Relaxed surfaces of NiIr3B3 (R-3)

Miller indices refer to the conventional cell with roughly a = 6.3 Å, c = 13.6 Å. A slab's termination, or an adsorbate's site, needn't be the most stable one. Unless it was free, the lattice is the bulk crystal's, which may come from another functional.

A (0001) slab (12 B, 12 Ir and 4 Ni atoms), relaxed in RPBE:
28
Lattice="6.3159 0 0 -3.1579 5.4697 0 0 0 21.6561" pbc="T T F"
B 3.782 0 7.418
B 1.267 2.194 7.418
B -1.891 3.275 7.418
Ir -0.771 1.395 7.509
Ir 2.335 4.104 7.509
Ir -1.564 5.44 7.509
Ni 3.158 1.823 8.31
Ni 0 3.646 8.46
B -1.078 1.966 9.51
B 1.995 3.553 9.51
B -0.917 5.421 9.51
Ir 4.301 0.041 9.927
Ir 1.043 1.724 9.927
Ir 4.13 3.704 9.927
Ir -1.043 1.922 11.729
Ir 2.015 3.606 11.729
Ir -0.972 5.412 11.729
B 4.321 0.093 12.146
B 1.078 1.681 12.146
B 4.075 3.696 12.146
Ni 0 0 13.197
Ni 3.158 1.823 13.346
Ir 0.771 2.251 14.147
Ir -1.594 3.676 14.147
Ir 0.823 5.012 14.147
B 1.891 0.371 14.239
B 5.049 1.452 14.239
B 2.534 3.646 14.239

A (0001) slab with H added as an adsorbate (12 B, 1 H, 12 Ir and 4 Ni atoms), relaxed in RPBE with the first 14 atoms held:
29
Lattice="6.3159 0 0 -3.1579 5.4697 0 0 0 21.6561" pbc="T T F"
B 3.782 0 6.168
B 1.267 2.194 6.168
B -1.891 3.275 6.168
Ir -0.771 1.395 6.259
Ir 2.335 4.104 6.259
Ir -1.564 5.44 6.259
Ni 3.158 1.823 7.06
Ni 0 3.646 7.21
B -1.078 1.966 8.26
B 1.995 3.553 8.26
B -0.917 5.421 8.26
Ir 4.301 0.041 8.677
Ir 1.043 1.724 8.677
Ir 4.13 3.704 8.677
Ir -1.018 1.945 10.476
Ir 1.967 3.622 10.494
Ir -0.946 5.367 10.496
B 4.338 0.145 10.876
B 1.109 1.651 10.885
B 4.033 3.681 10.885
Ni 3.137 5.455 11.947
Ni 3.166 1.789 12.044
B 5.051 1.45 12.934
Ir 0.788 2.226 12.882
Ir -1.603 3.646 12.875
B 1.889 0.359 13.008
B 2.54 3.618 13.015
Ir 0.798 4.968 12.987
H 1.059 5.371 14.507

A (0001) slab with H added as an adsorbate (12 B, 1 H, 12 Ir and 4 Ni atoms), relaxed in RPBE with the first 14 atoms held:
29
Lattice="6.3159 0 0 -3.1579 5.4697 0 0 0 21.6561" pbc="T T F"
B 3.782 0 6.168
B 1.267 2.194 6.168
B -1.891 3.275 6.168
Ir -0.771 1.395 6.259
Ir 2.335 4.104 6.259
Ir -1.564 5.44 6.259
Ni 3.158 1.823 7.06
Ni 0 3.646 7.21
B -1.078 1.966 8.26
B 1.995 3.553 8.26
B -0.917 5.421 8.26
Ir 4.301 0.041 8.677
Ir 1.043 1.724 8.677
Ir 4.13 3.704 8.677
Ir -1.033 1.929 10.474
Ir 2.003 3.611 10.474
Ir -0.971 5.399 10.474
B 4.312 0.098 10.907
B 1.087 1.686 10.907
B 4.075 3.685 10.907
Ni 0 0 11.955
Ni 3.158 1.823 12.061
B 1.881 0.4 12.979
B 5.029 1.429 12.979
Ir 0.788 2.233 12.964
B 2.564 3.641 12.979
Ir -1.618 3.671 12.964
Ir 0.83 5.036 12.964
H 0 3.646 13.969

A (0001) slab (12 B, 12 Ir and 4 Ni atoms), relaxed in r2SCAN:
28
Lattice="6.2447 0 0 -3.1223 5.408 0 0 0 21.5958" pbc="T T F"
B 3.735 0.002 7.4
B 1.256 2.172 7.4
B 4.375 3.234 7.4
Ir -0.763 1.379 7.513
Ir 2.31 4.058 7.513
Ir -1.546 5.379 7.513
Ni 3.122 1.803 8.32
Ni 0 3.605 8.463
B -1.068 1.947 9.491
B 1.97 3.51 9.491
B -0.902 5.36 9.491
Ir 4.255 0.041 9.905
Ir 1.03 1.703 9.905
Ir 4.082 3.664 9.905
Ir -1.03 1.902 11.691
Ir 1.99 3.565 11.691
Ir -0.96 5.349 11.691
B 4.274 0.096 12.104
B 1.068 1.659 12.104
B 4.025 3.654 12.104
Ni 0 0 13.133
Ni 3.122 1.803 13.276
Ir 0.763 2.226 14.083
Ir -1.576 3.634 14.083
Ir 0.813 4.956 14.083
B 1.869 0.371 14.196
B 4.989 1.433 14.196
B 2.509 3.604 14.196

A (0001) slab with H added as an adsorbate (12 B, 1 H, 12 Ir and 4 Ni atoms), relaxed in r2SCAN with the first 14 atoms held:
29
Lattice="6.2447 0 0 -3.1223 5.408 0 0 0 21.5958" pbc="T T F"
B 3.735 0.002 6.15
B 1.256 2.172 6.15
B 4.375 3.234 6.15
Ir -0.763 1.379 6.263
Ir 2.31 4.058 6.263
Ir -1.546 5.379 6.263
Ni 3.122 1.803 7.07
Ni 0 3.605 7.213
B -1.068 1.947 8.241
B 1.97 3.51 8.241
B -0.902 5.36 8.241
Ir 4.255 0.041 8.655
Ir 1.03 1.703 8.655
Ir 4.082 3.664 8.655
Ir -1.013 1.921 10.438
Ir 1.941 3.575 10.455
Ir -0.934 5.305 10.456
B 4.289 0.139 10.833
B 1.091 1.624 10.844
B 3.982 3.64 10.842
Ni 3.101 5.392 11.883
Ni 3.125 1.767 11.985
Ir 0.773 2.202 12.82
Ir -1.586 3.602 12.81
B 4.987 1.43 12.891
Ir 0.787 4.912 12.923
B 1.861 0.36 12.967
B 2.516 3.575 12.967
H 1.044 5.305 14.435

A (0001) slab with H added as an adsorbate (12 B, 1 H, 12 Ir and 4 Ni atoms), relaxed in r2SCAN with the first 14 atoms held:
29
Lattice="6.2447 0 0 -3.1223 5.408 0 0 0 21.5958" pbc="T T F"
B 3.735 0.002 6.15
B 1.256 2.172 6.15
B 4.375 3.234 6.15
Ir -0.763 1.379 6.263
Ir 2.31 4.058 6.263
Ir -1.546 5.379 6.263
Ni 3.122 1.803 7.07
Ni 0 3.605 7.213
B -1.068 1.947 8.241
B 1.97 3.51 8.241
B -0.902 5.36 8.241
Ir 4.255 0.041 8.655
Ir 1.03 1.703 8.655
Ir 4.082 3.664 8.655
Ir -1.023 1.907 10.435
Ir 1.982 3.568 10.435
Ir -0.959 5.341 10.435
B 4.265 0.097 10.864
B 1.074 1.667 10.864
B 4.029 3.645 10.864
Ni 0 0 11.89
Ni 3.122 1.803 11.997
B 1.855 0.4 12.922
B 4.971 1.407 12.922
Ir 0.778 2.21 12.896
Ir -1.598 3.629 12.896
B 2.541 3.602 12.922
Ir 0.82 4.977 12.896
H 0 3.605 13.901

A (0001) slab with S added as an adsorbate (12 B, 12 Ir, 4 Ni and 1 S atoms), relaxed in r2SCAN with the first 14 atoms held:
29
Lattice="6.2447 0 0 -3.1223 5.408 0 0 0 21.5958" pbc="T T F"
B 3.735 0.002 6.15
B 1.256 2.172 6.15
B 4.375 3.234 6.15
Ir -0.763 1.379 6.263
Ir 2.31 4.058 6.263
Ir -1.546 5.379 6.263
Ni 3.122 1.803 7.07
Ni 0 3.605 7.213
B -1.068 1.947 8.241
B 1.97 3.51 8.241
B -0.902 5.36 8.241
Ir 4.255 0.041 8.655
Ir 1.03 1.703 8.655
Ir 4.082 3.664 8.655
Ir -0.941 5.308 10.435
Ir -1.016 1.956 10.461
Ir 1.944 3.586 10.458
B 4.255 0.161 10.847
B 1.106 1.612 10.795
B 3.985 3.688 10.843
Ni -3.097 5.39 11.887
Ni 3.12 1.754 11.985
Ir 0.749 2.265 12.713
B 4.992 1.406 12.945
Ir -1.584 3.532 12.906
Ir 0.884 4.914 12.907
B 2.529 3.57 12.953
B 1.771 0.565 13.197
S -0.792 4.989 14.603

A (0001) slab with S added as an adsorbate (12 B, 12 Ir, 4 Ni and 1 S atoms), relaxed in r2SCAN with the first 14 atoms held:
29
Lattice="6.2447 0 0 -3.1223 5.408 0 0 0 21.5958" pbc="T T F"
B 3.735 0.002 6.15
B 1.256 2.172 6.15
B 4.375 3.234 6.15
Ir -0.763 1.379 6.263
Ir 2.31 4.058 6.263
Ir -1.546 5.379 6.263
Ni 3.122 1.803 7.07
Ni 0 3.605 7.213
B -1.068 1.947 8.241
B 1.97 3.51 8.241
B -0.902 5.36 8.241
Ir 4.255 0.041 8.655
Ir 1.03 1.703 8.655
Ir 4.082 3.664 8.655
Ir -0.955 5.331 10.426
Ir -0.985 1.964 10.459
Ir 1.919 3.566 10.457
B 4.258 0.169 10.838
B 3.976 3.691 10.842
B 1.112 1.61 10.883
Ni -0.014 0.026 11.843
Ni 3.092 1.817 11.934
Ir -1.574 3.601 12.817
Ir 0.807 4.945 12.814
B 4.921 1.433 12.909
Ir 0.744 2.268 12.867
B 2.554 3.67 12.906
B 2.098 0.027 13.765
S 1.378 1.216 14.835

A (0001) slab (12 B, 12 Ir and 4 Ni atoms), relaxed in HSE06+D4 with the first 14 atoms held:
28
Lattice="6.2447 0 0 -3.1223 5.408 0 0 0 21.5958" pbc="T T F"
B 3.735 0.002 6.15
B 1.256 2.172 6.15
B 4.375 3.234 6.15
Ir -0.763 1.379 6.263
Ir 2.31 4.058 6.263
Ir -1.546 5.379 6.263
Ni 3.122 1.803 7.07
Ni 0 3.605 7.213
B -1.068 1.947 8.241
B 1.97 3.51 8.241
B -0.902 5.36 8.241
Ir 4.255 0.041 8.655
Ir 1.03 1.703 8.655
Ir 4.082 3.664 8.655
Ir -1.01 1.923 10.399
Ir 1.962 3.571 10.399
Ir -0.951 5.321 10.399
B 4.288 0.137 10.786
B 1.097 1.626 10.786
B 3.982 3.645 10.786
Ni 0 0 11.797
Ni 3.122 1.803 11.893
Ir 0.771 2.234 12.72
Ir -1.573 3.623 12.72
Ir 0.802 4.959 12.72
B 1.876 0.381 12.775
B 4.977 1.434 12.775
B 2.514 3.593 12.775

A (0001) slab with H added as an adsorbate (12 B, 1 H, 12 Ir and 4 Ni atoms), relaxed in HSE06+D4 with the first 14 atoms held:
29
Lattice="6.2447 0 0 -3.1223 5.408 0 0 0 21.5958" pbc="T T F"
B 3.735 0.002 6.15
B 1.256 2.172 6.15
B 4.375 3.234 6.15
Ir -0.763 1.379 6.263
Ir 2.31 4.058 6.263
Ir -1.546 5.379 6.263
Ni 3.122 1.803 7.07
Ni 0 3.605 7.213
B -1.068 1.947 8.241
B 1.97 3.51 8.241
B -0.902 5.36 8.241
Ir 4.255 0.041 8.655
Ir 1.03 1.703 8.655
Ir 4.082 3.664 8.655
Ir -1.004 1.933 10.39
Ir 1.928 3.578 10.405
Ir -0.93 5.292 10.407
B 4.298 0.161 10.774
B 1.106 1.607 10.786
B 3.958 3.637 10.785
Ni 3.105 5.393 11.783
Ni 3.124 1.772 11.867
Ir 0.773 2.205 12.721
Ir -1.584 3.596 12.711
B 1.868 0.365 12.835
B 4.98 1.429 12.783
B 2.517 3.573 12.845
Ir 0.784 4.911 12.796
H 1.059 5.331 14.295

A (0001) slab with H added as an adsorbate (12 B, 1 H, 12 Ir and 4 Ni atoms), relaxed in HSE06+D4 with the first 14 atoms held:
29
Lattice="6.2447 0 0 -3.1223 5.408 0 0 0 21.5958" pbc="T T F"
B 3.735 0.002 6.15
B 1.256 2.172 6.15
B 4.375 3.234 6.15
Ir -0.763 1.379 6.263
Ir 2.31 4.058 6.263
Ir -1.546 5.379 6.263
Ni 3.122 1.803 7.07
Ni 0 3.605 7.213
B -1.068 1.947 8.241
B 1.97 3.51 8.241
B -0.902 5.36 8.241
Ir 4.255 0.041 8.655
Ir 1.03 1.703 8.655
Ir 4.082 3.664 8.655
Ir -1.01 1.926 10.389
Ir 1.959 3.571 10.389
Ir -0.949 5.319 10.389
B 4.277 0.127 10.805
B 1.093 1.641 10.805
B 3.996 3.641 10.805
Ni 0 0 11.801
Ni 3.122 1.803 11.881
B 1.861 0.408 12.797
B 4.961 1.407 12.797
Ir 0.782 2.215 12.797
Ir -1.595 3.623 12.797
B 2.546 3.593 12.797
Ir 0.813 4.977 12.797
H 0 3.605 13.816

A (0001) slab with S added as an adsorbate (12 B, 12 Ir, 4 Ni and 1 S atoms), relaxed in HSE06+D4 with the first 14 atoms held:
29
Lattice="6.2447 0 0 -3.1223 5.408 0 0 0 21.5958" pbc="T T F"
B 3.735 0.002 6.15
B 1.256 2.172 6.15
B 4.375 3.234 6.15
Ir -0.763 1.379 6.263
Ir 2.31 4.058 6.263
Ir -1.546 5.379 6.263
Ni 3.122 1.803 7.07
Ni 0 3.605 7.213
B -1.068 1.947 8.241
B 1.97 3.51 8.241
B -0.902 5.36 8.241
Ir 4.255 0.041 8.655
Ir 1.03 1.703 8.655
Ir 4.082 3.664 8.655
Ir -0.999 1.969 10.411
Ir 1.923 3.586 10.411
Ir -0.937 5.289 10.394
B 1.136 1.585 10.747
B 4.26 0.193 10.782
B 3.955 3.679 10.781
Ni -3.092 5.39 11.792
Ni 3.117 1.754 11.871
Ir 0.743 2.278 12.615
B 4.989 1.405 12.831
Ir -1.582 3.522 12.789
Ir 0.884 4.907 12.781
B 2.527 3.566 12.85
B 1.767 0.56 13.026
S -0.799 5.007 14.438
